Relaxed crystal structures

AgBaLaTe3 (Cmcm), relaxed in PBE:
{"group": "Cmcm", "cell": {"a": 4.639, "b": 15.242, "c": 11.907}, "sites": [["Ba", "4c", 0, 0.2456, 0.25], ["La", "4a", 0, 0, 0], ["Ag", "4c", 0, 0.5277, 0.25], ["Te", "4c", 0, 0.9173, 0.25], ["Te", "8f", 0, 0.3585, 0.5623]]}

CsCaLaTe3 (Cmcm), relaxed in PBE:
{"group": "Cmcm", "cell": {"a": 4.967, "b": 17.236, "c": 12.692}, "sites": [["Cs", "4c", 0, 0.258, 0.25], ["La", "4a", 0, 0, 0], ["Ca", "4c", 0, 0.5348, 0.25], ["Te", "4c", 0, 0.936, 0.25], ["Te", "8f", 0, 0.3792, 0.5447]]}

AgBaGdTe3 (Cmcm), relaxed in PBE:
{"group": "Cmcm", "cell": {"a": 4.555, "b": 15.17, "c": 11.569}, "sites": [["Ba", "4c", 0, 0.2442, 0.25], ["Gd", "4a", 0, 0, 0], ["Ag", "4c", 0, 0.5299, 0.25], ["Te", "4c", 0, 0.9189, 0.25], ["Te", "8f", 0, 0.3612, 0.5536]]}

LiBaAcTe3 (Cmcm), relaxed in PBE:
{"group": "Cmcm", "cell": {"a": 4.735, "b": 15.146, "c": 12.402}, "sites": [["Ba", "4c", 0, 0.2476, 0.25], ["Ac", "4a", 0, 0, 0], ["Li", "4c", 0, 0.5255, 0.25], ["Te", "4c", 0, 0.9207, 0.25], ["Te", "8f", 0, 0.359, 0.5746]]}

CsAcTe2 (R-3m), relaxed in PBE:
{"group": "R-3m", "cell": {"a": 4.916, "c": 26.915}, "sites": [["Cs", "3a", 0, 0, 0], ["Ac", "3b", 0, 0, 0.5], ["Te", "6c", 0, 0, 0.2339]]}

LiRaLaTe3 (Cmcm), relaxed in PBE:
{"group": "Cmcm", "cell": {"a": 4.72, "b": 15.343, "c": 12.042}, "sites": [["Ra", "4c", 0, 0.2503, 0.25], ["La", "4a", 0, 0, 0], ["Li", "4c", 0, 0.5272, 0.25], ["Te", "4c", 0, 0.9272, 0.25], ["Te", "8f", 0, 0.364, 0.5649]]}

LiLaEuTe3 (Cmcm), relaxed in PBE:
{"group": "Cmcm", "cell": {"a": 4.512, "b": 14.495, "c": 12.004}, "sites": [["Eu", "4c", 0, 0.2416, 0.25], ["La", "4a", 0, 0, 0], ["Li", "4c", 0, 0.5193, 0.25], ["Te", "4c", 0, 0.9098, 0.25], ["Te", "8f", 0, 0.3561, 0.577]]}
